Relaxed crystal structures

YBi (I4/mmm), no spin, relaxed in r2SCAN:
{"group": "I4/mmm", "cell": {"a": 12.637, "c": 12.833}, "sites": [["Y", "4c", 0, 0.5, 0], ["Y", "4e", 0, 0, 0.109], ["Y", "8h", 0.2495, 0.2495, 0], ["Y", "16n", 0, 0.253, 0.2609], ["Bi", "4d", 0, 0.5, 0.25], ["Bi", "4e", 0, 0, 0.3358], ["Bi", "8f", 0.25, 0.25, 0.25], ["Bi", "8i", 0.236, 0, 0], ["Bi", "8j", 0.2464, 0.5, 0]]}

Y3BiN2 (I4/mmm), relaxed in r2SCAN:
{"group": "I4/mmm", "cell": {"a": 4.55, "c": 11.911}, "sites": [["Y", "4d", 0, 0.5, 0.25], ["Y", "2a", 0, 0, 0], ["Bi", "2b", 0, 0, 0.5], ["N", "4e", 0, 0, 0.1945]]}

Y3BiN2 (Immm), relaxed in r2SCAN:
{"group": "Immm", "cell": {"a": 4.187, "b": 4.819, "c": 12.175}, "sites": [["Y", "4j", 0.5, 0, 0.2797], ["Y", "2a", 0, 0, 0], ["Bi", "2c", 0.5, 0.5, 0], ["N", "4i", 0, 0, 0.1938]]}
